Relaxed structures from a DFT study of an adlayer of CH3CH(CH3)O on Si/Ti-terminated C54-TiSi2(131) (axes a < b < c)

They can include metastable forms and reference structures, such as a clean host or a free molecule. Learned potentials proposed many of the starting structures, and made any amorphous part.

A slab (C21H49O7Si48Ti24), relaxed in rev-vdW-DF2 with the first 36 atoms held:
149
Lattice="11.2998 0 0 -0.3276 9.7828 0 0 0 27.5" pbc="T T F"
Ti 2.534 0.134 6.02
Si -0.004 1.211 6
Si 8.731 2.317 6.04
Ti 6.192 3.394 6.02
Si 3.653 4.472 6
Si 1.088 5.578 6.04
Ti 9.849 6.655 6.02
Si 7.311 7.733 6
Si 4.746 8.839 6.04
Si 6.667 0.95 6.575
Si 4.103 2.057 6.615
Ti 1.564 3.134 6.595
Si 10.325 4.211 6.575
Si 7.76 5.317 6.615
Ti 5.221 6.395 6.595
Si 2.682 7.472 6.575
Si 0.117 8.578 6.615
Ti 8.879 9.656 6.595
Si 4.083 0.167 8.302
Si 1.518 1.274 8.342
Ti 10.279 2.351 8.322
Si 7.74 3.428 8.302
Si 5.175 4.535 8.342
Ti 2.636 5.612 8.322
Si 0.098 6.689 8.302
Si 8.832 7.796 8.342
Ti 6.294 8.873 8.322
Si 8.189 1.013 8.918
Ti 5.651 2.09 8.898
Si 3.112 3.168 8.878
Si 0.547 4.274 8.918
Ti 9.308 5.351 8.898
Si 6.769 6.428 8.878
Si 4.204 7.535 8.918
Ti 1.666 8.612 8.898
Si 10.427 9.69 8.878
Ti 3.071 1.286 10.573
Si 0.493 2.375 10.589
Si 4.174 5.664 10.607
Si 7.847 8.911 10.619
Si 5.596 0.253 10.658
Si 9.22 3.513 10.694
Ti 6.718 4.586 10.662
Si 1.57 6.777 10.723
Ti 10.379 7.82 10.664
Si 4.628 3.204 11.114
Si 3.207 8.609 11.095
Si 0.95 0.005 11.236
Si 7.172 2.129 11.215
Si 10.857 5.352 11.23
Si 8.297 6.494 11.208
Ti 2.044 4.317 11.27
Ti 5.749 7.594 11.286
Ti 9.681 1.058 11.362
Si 2.039 2.307 12.754
Ti 7.138 0.242 12.924
Si 4.524 1.422 12.929
Ti 10.807 3.459 12.908
Si 8.296 4.498 12.878
Si 5.799 5.726 12.933
Ti 3.148 6.768 12.929
Si 0.616 7.89 12.883
Si 9.354 8.864 12.895
Si 3.731 4.216 13.106
Si 4.467 8.841 13.205
Si 0.003 0.953 13.385
Si 7.365 7.559 13.527
Ti 6.067 3.307 13.682
Si 1.043 5.608 13.701
Ti 9.79 6.458 13.661
Si 8.557 2.243 13.827
Ti 2.446 0.033 13.865
O 0.427 4.22 14.56
O 7.026 8.807 14.787
O 2.261 6.183 14.871
H 4.858 6.52 15.054
H 2.624 2.469 15.369
H 6.465 1.171 15.484
O 9.073 2.585 15.451
O 5.871 3.411 15.494
H 2.8 4.215 15.547
O 9.748 6.361 15.488
H 9.253 9.666 15.545
H 4.849 0.53 15.645
H -0.105 8.68 15.573
O 2.491 0.11 15.739
H 0.293 2.537 15.651
H 5.279 8.168 15.662
C 0.772 3.516 15.794
C 2.27 3.342 15.926
H 4.437 5.055 15.924
C 6.1 8.843 15.922
C 4.383 6.145 15.972
H 2.9 7.719 16.038
C 5.861 0.46 16.058
C 2.964 6.623 16.099
H 0.684 7.223 16.122
H 10.919 0.87 16.17
H 6.729 5.617 16.314
C 9.905 0.52 16.379
H 8.178 4.637 16.428
C -0.067 7.962 16.396
H 7.946 1.262 16.546
H 9.085 7.966 16.481
C 8.962 1.667 16.557
C 9.909 7.258 16.585
C 6.339 3.565 16.821
H 10.312 4.223 16.764
H 0.381 5.321 16.826
H 4.968 6.482 16.835
H 3.515 1.375 16.94
C 0.094 4.277 16.899
C 7.198 4.812 16.887
H 6.968 2.696 17.032
H 2.545 3.219 16.978
C 2.812 0.54 17.064
H 5.841 0.785 17.107
H 7.234 7.384 17.075
C 6.764 8.363 17.202
H 0.956 1.693 17.326
H 0.26 8.48 17.304
H 9.614 9.705 17.299
H 3.99 8.759 17.41
C 2.48 6.164 17.48
H 2.463 5.079 17.587
H 7.517 9.08 17.555
H 4.596 2.658 17.766
H 1.517 6.572 17.792
C 1.63 1.056 17.893
C 9.184 2.292 17.942
C 5.248 3.532 17.897
H 0.376 3.901 17.893
H 4.628 4.434 17.924
H 7.316 5.141 17.93
C 3.181 9.275 17.93
C 9.802 6.682 18.007
H 6.002 8.275 17.993
H 8.76 3.295 18.05
H 9.024 5.923 18.103
H 10.247 2.337 18.206
H 3.229 6.538 18.193
H 1.04 0.235 18.323
H 2.463 8.535 18.301
H 10.743 6.256 18.379
H 2.03 1.647 18.734
H 8.693 1.636 18.681
H 9.54 7.518 18.677
H 3.942 0.003 18.807
H 5.743 3.436 18.877

A slab (C21H49O7Si48Ti24), relaxed in rev-vdW-DF2 with the first 36 atoms held:
149
Lattice="11.2998 0 0 -0.3276 9.7828 0 0 0 27.5" pbc="T T F"
Ti 2.534 0.134 6.02
Si -0.004 1.211 6
Si 8.731 2.317 6.04
Ti 6.192 3.394 6.02
Si 3.653 4.472 6
Si 1.088 5.578 6.04
Ti 9.849 6.655 6.02
Si 7.311 7.733 6
Si 4.746 8.839 6.04
Si 6.667 0.95 6.575
Si 4.103 2.057 6.615
Ti 1.564 3.134 6.595
Si 10.325 4.211 6.575
Si 7.76 5.317 6.615
Ti 5.221 6.395 6.595
Si 2.682 7.472 6.575
Si 0.117 8.578 6.615
Ti 8.879 9.656 6.595
Si 4.083 0.167 8.302
Si 1.518 1.274 8.342
Ti 10.279 2.351 8.322
Si 7.74 3.428 8.302
Si 5.175 4.535 8.342
Ti 2.636 5.612 8.322
Si 0.098 6.689 8.302
Si 8.832 7.796 8.342
Ti 6.294 8.873 8.322
Si 8.189 1.013 8.918
Ti 5.651 2.09 8.898
Si 3.112 3.168 8.878
Si 0.547 4.274 8.918
Ti 9.308 5.351 8.898
Si 6.769 6.428 8.878
Si 4.204 7.535 8.918
Ti 1.666 8.612 8.898
Si 10.427 9.69 8.878
Ti 3.072 1.289 10.571
Si 0.494 2.376 10.598
Si 4.168 5.669 10.61
Si 7.85 8.916 10.619
Si 5.591 0.255 10.657
Si 9.224 3.511 10.69
Ti 6.716 4.588 10.656
Si 1.568 6.778 10.732
Ti 10.38 7.82 10.671
Si 4.618 3.221 11.12
Si 3.205 8.606 11.091
Si 0.955 0.006 11.245
Si 7.17 2.131 11.204
Si 10.859 5.347 11.231
Si 8.296 6.496 11.204
Ti 2.043 4.318 11.26
Ti 5.749 7.598 11.276
Ti 9.685 1.062 11.38
Si 2.055 2.321 12.763
Ti 7.133 0.242 12.915
Si 4.538 1.423 12.9
Ti 10.814 3.466 12.93
Si 8.29 4.507 12.857
Si 5.785 5.733 12.922
Ti 3.136 6.77 12.941
Si 0.626 7.898 12.901
Si 9.344 8.857 12.899
Si 3.707 4.227 13.124
Si 4.467 8.841 13.194
Si 0.024 0.945 13.389
Si 7.348 7.554 13.523
Ti 9.793 6.447 13.644
Ti 6.063 3.319 13.657
Si 8.549 2.254 13.783
Si 1.039 5.609 13.761
Ti 2.468 0.059 13.882
O 0.503 4.168 14.587
O 7 8.79 14.786
O 2.237 6.226 14.919
H 4.867 6.527 15.075
H 6.407 1.158 15.293
O 9.09 2.613 15.396
O 5.86 3.43 15.463
O 9.688 6.254 15.465
H 9.055 9.63 15.509
H 2.73 2.418 15.554
H 2.852 4.185 15.601
H 5.21 8.228 15.639
H -0.288 8.604 15.58
H 0.369 2.484 15.688
O 2.579 0.176 15.753
H 4.803 0.604 15.751
C 0.834 3.47 15.833
H 4.403 5.08 15.949
C 6.051 8.877 15.903
C 5.866 0.518 16.001
C 2.33 3.324 16.018
C 4.377 6.17 15.991
H 2.962 7.784 15.995
H 10.788 0.783 16.051
C 2.972 6.691 16.109
H 6.704 5.636 16.244
C 9.767 0.488 16.313
H 0.539 7.233 16.29
H 8.144 4.664 16.434
C 11.017 7.933 16.446
H 7.867 1.363 16.462
C 8.906 1.695 16.493
H 8.88 7.798 16.466
C 9.746 7.14 16.574
C 6.305 3.597 16.794
H 10.359 4.207 16.752
C 0.135 4.232 16.924
C 7.151 4.85 16.86
H 0.453 5.271 16.884
H 4.966 6.497 16.855
H 6.015 0.925 17.008
H 6.946 2.742 17.017
H 2.565 3.282 17.087
H 7.08 7.39 17.128
C 6.678 8.403 17.205
H 1.632 8.734 17.224
C 2.108 9.712 17.158
H 9.476 9.693 17.244
H 0.717 1.285 17.299
H -0.122 8.507 17.363
C 2.485 6.315 17.515
H 4.071 8.834 17.531
H 7.477 9.084 17.527
H 4.523 2.697 17.641
H 2.524 5.237 17.696
H 1.494 6.683 17.788
C 1.54 0.917 17.911
C 9.151 2.295 17.883
C 5.198 3.535 17.851
H 0.376 3.83 17.919
H 4.607 4.453 17.929
H 7.233 5.209 17.896
H 8.761 3.311 18.001
C 9.696 6.538 17.994
H 5.917 8.403 18
C 3.395 9.573 17.964
H 4.253 0.741 18.085
H 10.214 2.299 18.15
H 9.096 5.632 18.07
H 3.198 6.786 18.208
H 2.109 1.776 18.29
H 10.697 6.311 18.386
H 8.635 1.649 18.613
H 9.251 7.294 18.663
H 1.105 0.402 18.784
H 5.67 3.356 18.831
H 3.11 9.222 18.97

A slab (C21H49O7Si48Ti24), relaxed in rev-vdW-DF2 with the first 36 atoms held:
149
Lattice="11.2998 0 0 -0.3276 9.7828 0 0 0 27.5" pbc="T T F"
Ti 2.534 0.134 6.02
Si -0.004 1.211 6
Si 8.731 2.317 6.04
Ti 6.192 3.394 6.02
Si 3.653 4.472 6
Si 1.088 5.578 6.04
Ti 9.849 6.655 6.02
Si 7.311 7.733 6
Si 4.746 8.839 6.04
Si 6.667 0.95 6.575
Si 4.103 2.057 6.615
Ti 1.564 3.134 6.595
Si 10.325 4.211 6.575
Si 7.76 5.317 6.615
Ti 5.221 6.395 6.595
Si 2.682 7.472 6.575
Si 0.117 8.578 6.615
Ti 8.879 9.656 6.595
Si 4.083 0.167 8.302
Si 1.518 1.274 8.342
Ti 10.279 2.351 8.322
Si 7.74 3.428 8.302
Si 5.175 4.535 8.342
Ti 2.636 5.612 8.322
Si 0.098 6.689 8.302
Si 8.832 7.796 8.342
Ti 6.294 8.873 8.322
Si 8.189 1.013 8.918
Ti 5.651 2.09 8.898
Si 3.112 3.168 8.878
Si 0.547 4.274 8.918
Ti 9.308 5.351 8.898
Si 6.769 6.428 8.878
Si 4.204 7.535 8.918
Ti 1.666 8.612 8.898
Si 10.427 9.69 8.878
Ti 3.08 1.282 10.578
Si 0.501 2.383 10.592
Ti 6.714 4.567 10.644
Si 4.166 5.656 10.605
Si 7.844 8.93 10.623
Si 5.594 0.261 10.671
Si 9.241 3.511 10.683
Si 1.579 6.785 10.715
Ti 10.374 7.849 10.702
Si 4.626 3.206 11.133
Si 3.189 8.63 11.149
Si 7.203 2.125 11.221
Si 10.859 5.373 11.238
Si 8.298 6.478 11.156
Si 0.954 0.025 11.252
Ti 9.712 1.064 11.339
Ti 2.042 4.314 11.272
Ti 5.722 7.602 11.263
Si 2.064 2.278 12.774
Ti 7.139 0.264 12.917
Si 4.566 1.325 12.882
Ti 10.807 3.469 12.906
Si 8.299 4.487 12.866
Si 5.697 5.708 12.883
Ti 3.154 6.777 12.924
Si 0.639 7.915 12.908
Si 9.332 8.965 13.023
Si 3.693 4.195 13.125
Si 7.412 7.431 13.218
Si 0.018 0.971 13.421
Si 4.622 8.746 13.422
Ti 9.806 6.479 13.645
Ti 6.062 3.315 13.655
Si 1.041 5.622 13.742
Si 8.56 2.228 13.844
Ti 2.49 0.021 13.935
O 0.497 4.177 14.546
O 5.915 8.937 14.662
O 2.264 6.177 14.899
H 4.835 6.791 15.1
H 2.705 2.46 15.407
O 9.095 2.616 15.454
O 5.878 3.56 15.452
O 9.767 6.364 15.474
H 0.364 2.502 15.639
H 2.869 4.206 15.616
H -0.194 8.7 15.615
H 9.07 9.661 15.627
O 2.45 0.111 15.827
H 4.665 1.16 15.768
H 6.389 1.395 15.766
C 0.831 3.488 15.786
H 4.505 5.221 15.829
C 2.327 3.325 15.961
C 4.384 6.298 15.972
C 5.511 9.159 16.048
H 6.782 5.772 16.055
C 2.931 6.658 16.128
H 2.778 7.747 16.093
H 4.569 8.612 16.145
H 10.794 0.805 16.192
H 0.654 7.29 16.202
C 5.59 0.835 16.255
C 9.769 0.521 16.439
H 8.213 4.82 16.366
C -0.141 7.994 16.448
H 7.864 1.406 16.562
C 8.906 1.737 16.581
C 9.875 7.216 16.612
H 6.921 7.628 16.647
H 9.005 7.878 16.551
H 10.345 4.184 16.704
C 7.211 5.041 16.749
C 6.359 3.787 16.765
H 0.393 5.305 16.776
C 0.121 4.257 16.866
H 4.947 6.594 16.863
H 7.002 2.937 17.004
H 2.56 3.189 17.022
C 6.534 8.585 17.01
C 2.647 0.522 17.189
H 3.378 1.338 17.151
H 7.374 9.269 17.162
H 5.567 1.085 17.325
H 0.796 1.709 17.273
H 0.133 8.529 17.361
H 9.46 9.731 17.376
C 2.477 6.142 17.497
H 2.518 5.057 17.586
H 4.588 2.954 17.738
H 7.274 5.494 17.749
H 1.49 6.49 17.807
H 3.799 8.762 17.79
C 1.416 1.087 17.911
C 5.29 3.787 17.866
H 0.385 3.91 17.875
H 4.721 4.718 17.928
C 9.14 2.386 17.951
H 8.755 3.409 18.022
C 9.832 6.577 18.017
H 6.064 8.418 17.994
H 9.2 5.691 18.078
C 2.89 9.253 18.145
H 10.199 2.396 18.232
H 3.197 6.548 18.222
H 0.782 0.3 18.34
H 10.827 6.31 18.396
H 2.142 8.489 18.384
H 1.771 1.711 18.748
H 8.609 1.773 18.699
H 9.418 7.332 18.707
H 5.805 3.646 18.831
H 3.144 9.769 19.085

A slab (C21H49O7Si48Ti24), relaxed in rev-vdW-DF2 with the first 36 atoms held:
149
Lattice="11.2998 0 0 -0.3276 9.7828 0 0 0 27.5" pbc="T T F"
Ti 2.534 0.134 6.02
Si -0.004 1.211 6
Si 8.731 2.317 6.04
Ti 6.192 3.394 6.02
Si 3.653 4.472 6
Si 1.088 5.578 6.04
Ti 9.849 6.655 6.02
Si 7.311 7.733 6
Si 4.746 8.839 6.04
Si 6.667 0.95 6.575
Si 4.103 2.057 6.615
Ti 1.564 3.134 6.595
Si 10.325 4.211 6.575
Si 7.76 5.317 6.615
Ti 5.221 6.395 6.595
Si 2.682 7.472 6.575
Si 0.117 8.578 6.615
Ti 8.879 9.656 6.595
Si 4.083 0.167 8.302
Si 1.518 1.274 8.342
Ti 10.279 2.351 8.322
Si 7.74 3.428 8.302
Si 5.175 4.535 8.342
Ti 2.636 5.612 8.322
Si 0.098 6.689 8.302
Si 8.832 7.796 8.342
Ti 6.294 8.873 8.322
Si 8.189 1.013 8.918
Ti 5.651 2.09 8.898
Si 3.112 3.168 8.878
Si 0.547 4.274 8.918
Ti 9.308 5.351 8.898
Si 6.769 6.428 8.878
Si 4.204 7.535 8.918
Ti 1.666 8.612 8.898
Si 10.427 9.69 8.878
Ti 3.063 1.295 10.605
Si 0.492 2.402 10.63
Si 4.189 5.665 10.584
Ti 10.372 7.813 10.646
Si 7.841 8.904 10.597
Si 5.569 0.243 10.65
Si 9.175 3.525 10.727
Ti 6.703 4.604 10.733
Si 1.553 6.759 10.679
Si 4.64 3.182 11.098
Si 10.815 5.321 11.132
Si 3.19 8.615 11.063
Si 0.938 0.006 11.194
Si 7.14 2.104 11.174
Si 8.305 6.494 11.21
Ti 2.073 4.332 11.303
Ti 5.751 7.586 11.311
Ti 9.668 1.078 11.37
Si 2.036 2.345 12.805
Ti 3.19 6.765 12.815
Ti 7.097 0.174 12.871
Si 0.602 7.951 12.876
Si 9.301 8.848 12.85
Si 4.561 1.467 13.013
Si 8.27 4.545 12.993
Ti 10.891 3.539 13.148
Si 3.818 4.2 13.129
Si 5.755 5.75 13.086
Si 4.415 8.861 13.173
Si 0.012 0.888 13.331
Si 1.013 5.631 13.372
Si 7.371 7.518 13.536
Si 8.54 2.143 13.595
Ti 9.855 6.496 13.638
Ti 2.417 0.028 13.855
Ti 6.06 3.346 14.019
O 2.32 5.872 14.547
O 6.977 8.771 14.749
O 0.09 3.64 14.958
O 9.245 1.746 15.102
H 2.607 2.301 15.287
H 6.412 1.029 15.436
O 9.821 6.619 15.447
H 5.12 8.143 15.374
H 2.447 4.033 15.553
H 2.541 7.609 15.622
H 10.304 9.379 15.63
H 4.713 6.318 15.671
O 2.069 9.715 15.718
H 4.795 0.523 15.818
C 2.541 6.532 15.837
C 5.963 8.721 15.801
O 5.718 3.48 15.865
H 8.032 4.291 15.938
H 0.359 1.899 15.951
C 2.181 3.057 15.956
C 5.842 0.355 16.083
H 7.503 2.106 16.064
C 0.67 2.956 16.065
H 9.748 4.039 16.05
C 8.569 2.228 16.273
H 0.504 6.016 16.317
C 3.88 6.05 16.334
H 8.581 7.961 16.289
H 0.273 8.344 16.302
H 3.882 4.96 16.412
C 10.547 8.687 16.448
C 8.8 3.719 16.471
C 9.568 7.543 16.499
C 1.458 6.186 16.828
H 6.921 7.053 16.757
H 2.648 2.948 16.933
H 3.362 1.14 16.973
C 6.472 8.008 17.033
H 3.963 8.5 17.047
C 2.751 0.24 17.069
H 6.01 0.637 17.13
H 6.94 5.373 17.147
H 8.568 0.302 17.21
C 5.916 3.471 17.29
H 4.058 6.463 17.331
H 11.12 4.48 17.423
H 1.738 5.3 17.401
H 10.486 9.239 17.387
C 8.883 1.323 17.451
H 6.732 2.761 17.475
C 0.215 3.468 17.464
H 8.771 3.991 17.532
H 1.315 7.008 17.539
H 0.806 1.128 17.596
H 7.206 8.61 17.581
H 9.949 1.284 17.691
H 5.647 7.805 17.725
C 3.279 8.961 17.749
H 4.435 1.971 17.9
H 10.74 2.848 17.914
C 6.349 4.815 17.869
H 8.854 6.016 17.887
C 9.534 6.874 17.872
C 1.624 0.575 18.05
C 4.769 2.974 18.167
H 1.067 3.464 18.158
H 3.916 3.665 18.176
H 5.492 5.422 18.179
H 10.528 6.535 18.191
H 2.667 8.177 18.213
H 8.34 1.657 18.351
H 0.889 9.454 18.522
H 9.176 7.604 18.616
H 3.868 9.434 18.552
H 6.973 4.644 18.76
H 2.055 1.199 18.851
H 5.159 2.927 19.197

A slab (C24H56O8Si48Ti24), relaxed in rev-vdW-DF2 with the first 36 atoms held:
160
Lattice="11.2998 0 0 -0.3276 9.7828 0 0 0 27.5" pbc="T T F"
Ti 2.534 0.134 6.02
Si -0.004 1.211 6
Si 8.731 2.317 6.04
Ti 6.192 3.394 6.02
Si 3.653 4.472 6
Si 1.088 5.578 6.04
Ti 9.849 6.655 6.02
Si 7.311 7.733 6
Si 4.746 8.839 6.04
Si 6.667 0.95 6.575
Si 4.103 2.057 6.615
Ti 1.564 3.134 6.595
Si 10.325 4.211 6.575
Si 7.76 5.317 6.615
Ti 5.221 6.395 6.595
Si 2.682 7.472 6.575
Si 0.117 8.578 6.615
Ti 8.879 9.656 6.595
Si 4.083 0.167 8.302
Si 1.518 1.274 8.342
Ti 10.279 2.351 8.322
Si 7.74 3.428 8.302
Si 5.175 4.535 8.342
Ti 2.636 5.612 8.322
Si 0.098 6.689 8.302
Si 8.832 7.796 8.342
Ti 6.294 8.873 8.322
Si 8.189 1.013 8.918
Ti 5.651 2.09 8.898
Si 3.112 3.168 8.878
Si 0.547 4.274 8.918
Ti 9.308 5.351 8.898
Si 6.769 6.428 8.878
Si 4.204 7.535 8.918
Ti 1.666 8.612 8.898
Si 10.427 9.69 8.878
Ti 3.022 1.329 10.627
Si 0.507 2.408 10.606
Si 9.266 3.462 10.646
Si 4.19 5.66 10.64
Si 7.768 8.92 10.639
Si 5.58 0.237 10.687
Ti 6.694 4.601 10.651
Si 1.687 6.789 10.674
Ti 10.367 7.861 10.705
Si 7.199 2.121 11.106
Si 10.807 5.373 11.103
Ti 9.721 0.987 11.206
Si 4.628 3.18 11.223
Ti 2.128 4.287 11.228
Ti 5.716 7.563 11.227
Si 0.62 9.78 11.198
Si 8.245 6.564 11.261
Si 3.226 8.736 11.342
Si 4.574 1.189 12.812
Si 8.229 4.639 12.756
Ti 7.093 0.405 12.943
Si 2.138 2.463 12.914
Si 0.583 8.078 12.933
Ti 10.846 3.706 13.013
Si 5.822 5.738 13.016
Si 1.118 5.757 12.961
Ti 3.344 6.937 13.021
Si 8.969 8.752 13.018
Si 8.824 2.331 13.242
Si 11.214 1.04 13.263
Ti 6.264 3.158 13.318
Si 3.815 4.297 13.474
Ti 9.922 6.33 13.549
Ti 2.356 0.179 13.934
O 10.176 0.115 14.407
O 7.663 1.846 14.539
O 4.324 7.938 14.732
O 10.287 4.529 14.855
H 2.551 6.161 14.852
Si 7.535 6.836 14.922
Si 5.909 8.713 14.94
H 5.82 3.95 15.076
H 11.039 7.145 15.057
H 4.502 2.069 15.195
O 3.556 4.409 15.174
H 7.583 4.367 15.348
H 0.929 4.977 15.379
H 1.703 7.666 15.399
H 10.2 2.176 15.642
C 6.737 3.753 15.687
C 2.436 6.905 15.662
C 10.556 0.061 15.805
C -0.09 5.066 15.807
O 2.189 0.038 15.872
H 0.589 1.738 15.873
C 7.193 2.336 15.877
H 2.146 3.083 15.867
H -0.158 9.241 15.866
C 10.799 6.508 15.954
C 3.747 7.522 16.004
H 6.393 1.631 16.093
C 10.866 1.49 16.174
C 4.136 2.318 16.2
C 3.15 3.453 16.154
H 9.728 6.505 16.162
H 4.798 5.673 16.289
H 8.151 9.613 16.372
H 2.055 6.283 16.47
H 9.09 8.139 16.457
O 5.72 9.496 16.495
H 3.706 1.404 16.582
H 6.39 4.169 16.632
H 3.588 8.444 16.557
C 9.139 9.212 16.615
O 7.616 6.505 16.675
H 4.97 2.604 16.84
H 9.003 3.021 16.817
C 4.664 6.631 16.795
H 0.014 7.044 16.75
C 8.168 2.353 17.028
H 5.644 7.077 16.951
H 10.75 1.657 17.246
H 0.438 3.444 17.176
C -0.078 4.403 17.183
H 8.537 1.376 17.323
C 1.963 9.734 17.305
H 8.478 4.8 17.415
C 3.12 4.094 17.548
H 3.041 9.706 17.521
H 1.721 2.057 17.553
H 10.212 4.252 17.571
H 2.525 5.007 17.604
H 9.341 9.374 17.685
C 8.024 5.716 17.808
H 4.212 6.458 17.782
H 1.807 7.55 17.763
H 7.617 2.771 17.884
H 4.142 4.332 17.862
H 0.443 5.059 17.895
C 5.547 9.327 17.931
H 7.285 8.058 18.022
H 0.288 8.481 17.968
C 1.383 8.513 18.044
C 1.747 1.137 18.123
H 4.751 8.585 18.094
H 6.047 4.779 18.211
H 9.888 6.854 18.198
H 2.721 3.396 18.289
H 4.482 1.217 18.396
H 0.737 0.939 18.505
H 6.204 1.607 18.584
C 6.802 8.825 18.623
C 5.453 0.813 18.681
C 6.851 5.321 18.72
C 9.055 6.396 18.733
H 7.511 9.646 18.803
H 2.398 1.281 19
H 1.616 8.665 19.111
H 6.402 6.205 19.191
H 9.474 5.625 19.399
H 8.591 7.16 19.368
H 7.235 4.67 19.523
H 6.529 8.407 19.605
H 5.402 0.545 19.748

A slab (C24H56O8Si48Ti24), relaxed in rev-vdW-DF2 with the first 36 atoms held:
160
Lattice="11.2998 0 0 -0.3276 9.7828 0 0 0 27.5" pbc="T T F"
Ti 2.534 0.134 6.02
Si -0.004 1.211 6
Si 8.731 2.317 6.04
Ti 6.192 3.394 6.02
Si 3.653 4.472 6
Si 1.088 5.578 6.04
Ti 9.849 6.655 6.02
Si 7.311 7.733 6
Si 4.746 8.839 6.04
Si 6.667 0.95 6.575
Si 4.103 2.057 6.615
Ti 1.564 3.134 6.595
Si 10.325 4.211 6.575
Si 7.76 5.317 6.615
Ti 5.221 6.395 6.595
Si 2.682 7.472 6.575
Si 0.117 8.578 6.615
Ti 8.879 9.656 6.595
Si 4.083 0.167 8.302
Si 1.518 1.274 8.342
Ti 10.279 2.351 8.322
Si 7.74 3.428 8.302
Si 5.175 4.535 8.342
Ti 2.636 5.612 8.322
Si 0.098 6.689 8.302
Si 8.832 7.796 8.342
Ti 6.294 8.873 8.322
Si 8.189 1.013 8.918
Ti 5.651 2.09 8.898
Si 3.112 3.168 8.878
Si 0.547 4.274 8.918
Ti 9.308 5.351 8.898
Si 6.769 6.428 8.878
Si 4.204 7.535 8.918
Ti 1.666 8.612 8.898
Si 10.427 9.69 8.878
Si 5.628 0.208 10.581
Si 0.497 2.43 10.585
Si 7.812 8.93 10.61
Si 9.17 3.552 10.721
Si 4.176 5.762 10.652
Si 1.51 6.759 10.723
Ti 10.345 7.831 10.662
Ti 3.088 1.297 10.803
Ti 6.681 4.644 10.76
Si 4.587 3.295 10.905
Si 3.164 8.511 10.944
Si 7.153 2.115 11.119
Si 0.588 9.772 11.147
Si 10.787 5.367 11.156
Si 8.244 6.555 11.309
Ti 9.676 1.115 11.375
Ti 2.119 4.328 11.387
Ti 5.712 7.652 11.472
Si 5.081 1.858 12.846
Ti 10.783 3.499 12.887
Ti 3.124 6.783 12.945
Si 0.647 7.902 12.899
Si 9.283 8.898 12.875
Si 4.045 9.308 12.924
Ti 7.08 0.26 12.953
Si 1.942 2.378 12.977
Si 8.197 4.662 13.026
Si 4.153 4.219 13.054
Si 0.077 0.869 13.323
Si 0.907 5.467 13.415
Si 8.585 2.279 13.519
Si 5.782 5.871 13.539
Ti 9.869 6.556 13.66
Si 7.385 7.675 13.695
O 2.795 1.776 14.444
Ti 1.764 9.611 14.54
Ti 6.356 3.399 14.572
O 9.954 2.651 14.683
O 2.065 5.714 14.689
O 6.871 9.036 14.848
H 3.348 7.945 14.901
H 4.579 0.188 15.126
H 3.309 4.36 15.316
O 5.773 5.317 15.297
O 10.132 6.707 15.489
H 9.26 9.283 15.511
H 0.966 3.465 15.614
H 8.481 3.598 15.687
H 4.048 6.533 15.738
H 1.084 7.23 15.691
C 2.745 2.326 15.783
C 1.956 6.575 15.847
C 3.267 7.295 15.808
H 5.385 8.023 15.824
H 5.732 1.25 15.949
H 4.637 3.302 15.95
C 5.26 0.269 15.981
H 0.668 1.759 16.017
C 9.401 3.066 15.961
C 3.58 3.539 15.979
C 5.942 8.948 15.976
H 8.416 1.175 16.127
H 8.381 5.489 16.059
H 6.553 6.964 16.148
C 1.34 2.606 16.185
H 10.674 4.792 16.259
H 10.884 9.186 16.257
H 3.178 1.525 16.377
C 9.83 8.923 16.373
O 6.425 2.931 16.514
C 6.347 5.956 16.477
O 1.62 9.473 16.462
H 8.551 7.316 16.567
C 9.631 7.463 16.57
H 10.086 1.294 16.728
C 9.124 1.796 16.685
H 3.431 7.956 16.654
C 10.224 3.973 16.826
H 4.665 0.184 16.895
C 7.661 5.38 16.873
H 3.399 3.875 17.004
H 7.548 4.339 17.113
H 1.062 5.037 17.111
C 1.789 5.845 17.171
H 1.35 2.864 17.251
C 6.654 8.909 17.334
H 9.447 9.401 17.277
H 10.956 3.424 17.417
H 7.325 9.761 17.448
H 2.738 5.457 17.547
H 7.249 8.011 17.507
H 9.537 4.411 17.551
H 8.782 1.941 17.711
C 5.411 5.945 17.687
H 4.608 6.681 17.654
C 2.084 0.095 17.829
H 2.625 1.053 17.835
H 4.226 1.909 17.826
H 4.971 4.951 17.803
H 8.019 5.899 17.769
H 6.73 1.459 17.87
C 6.346 2.486 17.875
H 1.422 6.559 17.91
H 0.12 1.067 18.035
C 10.163 7.082 17.955
H 10.211 6.01 18.148
H -0.137 7.5 18.102
H 5.897 8.956 18.133
H 3.61 8.772 18.336
C 4.941 2.383 18.493
C 0.786 0.406 18.592
H 6.001 6.156 18.591
H 8.229 3.384 18.733
H 9.505 7.538 18.715
C 2.598 8.949 18.719
H 4.538 3.356 18.809
H 2.116 7.98 18.892
H -0.097 9.29 18.879
C 7.172 3.223 18.965
H 6.733 4.191 19.238
H 5.019 1.756 19.396
H 1.072 0.93 19.518
H 2.711 9.44 19.699
H 7.132 2.58 19.86
